Relaxed structures: I4/mmm In(110) on Pm-3n Mo3Ge(110)

6 cells of In(110) on 2 of Mo3Ge(110), with [1-11] along [1-10]; the film is strained by +5.0% and −1.1% in the plane and −3.1% along its normal. The learned potential PET-MAD placed the film on the substrate, for up to three pairs of terminations. DFT then relaxed up to 6 Å on each side of the interface, with the rest of the substrate held and the rest of the film rigid, and the same atoms of each slab alone.

The interface (Ge16In30Mo48), relaxed in r2SCAN+rVV10:
94
Lattice="0 6.9746 0 -9.8635 0 0 0 0 38.4" pbc="T T F"
Ge -7.396 3.52 7.228
Ge -2.464 3.52 7.228
Ge -9.858 6.944 7.227
Ge -4.926 6.944 7.227
Mo -9.86 4.245 7.979
Mo -4.928 4.245 7.979
Mo -7.393 6.223 7.985
Mo -2.461 6.223 7.985
Mo -8.627 1.746 8.893
Mo -6.161 1.745 8.892
Mo -3.695 1.746 8.893
Mo -1.229 1.745 8.892
Mo -7.395 4.424 9.715
Mo -2.464 4.424 9.715
Mo -9.861 6.04 9.71
Mo -4.929 6.04 9.71
Ge -7.393 0.001 10.589
Ge -2.462 0.001 10.589
Ge -9.859 3.49 10.588
Ge -4.928 3.49 10.588
Mo -9.862 0.881 11.441
Mo -4.93 0.881 11.441
Mo -7.395 2.608 11.441
Mo -2.463 2.608 11.441
Mo -8.631 5.231 12.313
Mo -6.165 5.231 12.313
Mo -3.699 5.231 12.313
Mo -1.233 5.231 12.313
Mo -7.398 0.872 13.185
Mo -2.466 0.872 13.185
Mo -4.932 2.615 13.185
Mo 0 2.615 13.185
Ge -4.932 0 14.057
Ge 0 0 14.057
Ge -7.398 3.487 14.057
Ge -2.466 3.487 14.057
Mo -4.932 4.366 14.933
Mo 0 4.366 14.927
Mo -7.399 6.092 14.93
Mo -2.465 6.092 14.93
Mo -8.63 1.743 15.799
Mo -6.166 1.743 15.802
Mo -3.698 1.743 15.802
Mo -1.234 1.743 15.799
Mo -7.398 4.347 16.673
Mo -2.465 4.346 16.673
Mo -4.932 6.116 16.671
Mo 0 6.112 16.672
Ge -7.399 0.011 17.52
Ge -2.465 0.011 17.519
Ge -4.932 3.47 17.523
Ge 0 3.478 17.515
Mo 0 0.905 18.44
Mo -4.932 0.902 18.455
Mo -7.398 2.585 18.459
Mo -2.465 2.583 18.46
Mo -8.632 5.236 19.194
Mo -6.164 5.225 19.185
Mo -3.701 5.225 19.185
Mo -1.232 5.237 19.195
Mo -7.383 0.775 20.098
Mo -2.482 0.772 20.098
Mo -4.934 2.697 20.103
Mo 0 2.722 20.074
In -0.001 0.054 21.262
In -7.374 3.485 21.27
In -2.493 3.485 21.265
In -4.935 6.907 21.274
In -0.003 4.38 22.492
In -4.938 4.271 22.768
In -7.314 0.889 22.992
In -2.577 0.896 22.99
In -0.029 6.943 24.316
In -7.748 3.617 24.532
In -2.161 3.641 24.505
In -4.939 6.849 24.601
In -9.851 1.829 26.731
In -6.563 1.829 26.731
In -3.276 1.829 26.731
In -9.851 5.316 26.731
In -6.563 5.316 26.731
In -3.276 5.316 26.731
In -8.206 0.08 28.994
In -4.918 0.08 28.994
In -1.631 0.08 28.994
In -8.206 3.567 28.994
In -4.918 3.567 28.994
In -1.631 3.567 28.994
In -9.85 1.827 31.258
In -6.562 1.827 31.258
In -3.274 1.827 31.258
In -9.85 5.315 31.258
In -6.562 5.315 31.258
In -3.274 5.315 31.258

The strained slab of I4/mmm In(110) alone (In30), relaxed in r2SCAN+rVV10:
30
Lattice="0 6.9746 0 -9.8635 0 0 0 0 22.4" pbc="T T F"
In -6.944 1.757 6.438
In -0.375 1.799 6.432
In -6.942 5.224 6.442
In -0.366 5.195 6.432
In -3.654 5.261 6.434
In -3.665 1.738 6.46
In -8.524 0.006 8.718
In -1.912 0.013 8.739
In -5.207 3.507 8.746
In -5.223 0.006 8.767
In -8.484 3.492 8.775
In -1.938 3.509 8.762
In -9.857 1.773 11.224
In -6.569 1.773 11.224
In -3.281 1.773 11.224
In -9.857 5.261 11.224
In -6.569 5.261 11.224
In -3.281 5.261 11.224
In -8.212 0.025 13.487
In -4.924 0.025 13.487
In -1.636 0.025 13.487
In -8.212 3.512 13.487
In -4.924 3.512 13.487
In -1.636 3.512 13.487
In -9.855 1.772 15.751
In -6.567 1.772 15.751
In -3.28 1.772 15.751
In -9.855 5.259 15.751
In -6.567 5.259 15.751
In -3.28 5.259 15.751

The interface (Ge16In30Mo48), relaxed in r2SCAN+rVV10:
94
Lattice="0 6.9746 0 -9.8635 0 0 0 0 38.4" pbc="T T F"
Ge -9.858 6.923 7.037
Ge -4.927 6.923 7.037
Mo -9.859 4.271 7.929
Mo -4.927 4.271 7.929
Mo -7.393 6.343 7.854
Mo -2.462 6.343 7.854
Mo -8.653 1.716 8.769
Mo -6.137 1.714 8.766
Mo -3.722 1.716 8.769
Mo -1.205 1.714 8.766
Mo -7.398 4.377 9.378
Mo -2.466 4.377 9.378
Mo -4.932 6.028 9.536
Mo 0 6.028 9.536
Ge -4.931 3.48 10.442
Ge 0.001 3.48 10.442
Ge -7.395 6.945 10.436
Ge -2.463 6.945 10.436
Mo -7.397 2.63 11.235
Mo -2.466 2.63 11.235
Mo -9.863 0.874 11.275
Mo -4.931 0.874 11.275
Mo -8.629 5.219 12.131
Mo -6.172 5.219 12.132
Mo -3.697 5.219 12.131
Mo -1.24 5.219 12.132
Mo -7.398 0.872 12.997
Mo -2.466 0.872 12.997
Mo -4.932 2.615 12.997
Mo 0 2.615 12.997
Ge -4.932 0 13.869
Ge 0 0 13.869
Ge -7.398 3.487 13.869
Ge -2.466 3.487 13.869
Mo -4.932 4.359 14.741
Mo 0 4.359 14.741
Mo -7.398 6.103 14.741
Mo -2.466 6.103 14.741
Mo -8.633 1.733 15.605
Mo -6.163 1.736 15.597
Mo -3.702 1.734 15.593
Mo -1.232 1.733 15.606
Mo -7.399 4.336 16.467
Mo -2.466 4.341 16.463
Mo -4.93 6.12 16.481
Mo -0.002 6.121 16.484
Ge -7.401 0.013 17.335
Ge -2.462 0.01 17.334
Ge -4.933 3.46 17.328
Ge -9.861 3.43 17.354
Mo -7.404 2.546 18.223
Mo -2.454 2.544 18.201
Mo -9.857 0.895 18.341
Mo -4.938 0.917 18.275
Mo -8.633 5.198 18.98
Mo -6.158 5.241 18.991
Mo -3.711 5.24 18.989
Mo -1.231 5.191 18.979
Mo -2.415 0.751 19.944
Mo -7.446 0.747 19.965
Mo -4.943 2.809 19.965
Mo -9.862 2.69 20.072
Ge -2.522 3.434 20.623
Ge -7.37 3.484 20.655
In -4.931 0.102 21.044
In -9.845 6.72 21.09
In -2.603 5.766 22.13
In -7.18 5.831 22.335
In -8.283 1.871 22.747
In -1.535 1.899 22.687
In -5.067 2.652 22.774
In -9.848 4.569 23.621
In -3.754 0.465 24.503
In -3.078 4.048 24.564
In -6.869 3.995 24.718
In -0.07 0.477 24.909
In -8.365 2.208 26.815
In -5.077 2.208 26.815
In -1.789 2.208 26.815
In -8.365 5.696 26.815
In -5.077 5.696 26.815
In -1.789 5.696 26.815
In -6.72 0.459 29.078
In -3.432 0.459 29.078
In -0.144 0.459 29.078
In -6.72 3.947 29.078
In -3.432 3.947 29.078
In -0.144 3.947 29.078
In -8.364 2.207 31.342
In -5.076 2.207 31.342
In -1.788 2.207 31.342
In -8.364 5.694 31.342
In -5.076 5.694 31.342
In -1.788 5.694 31.342
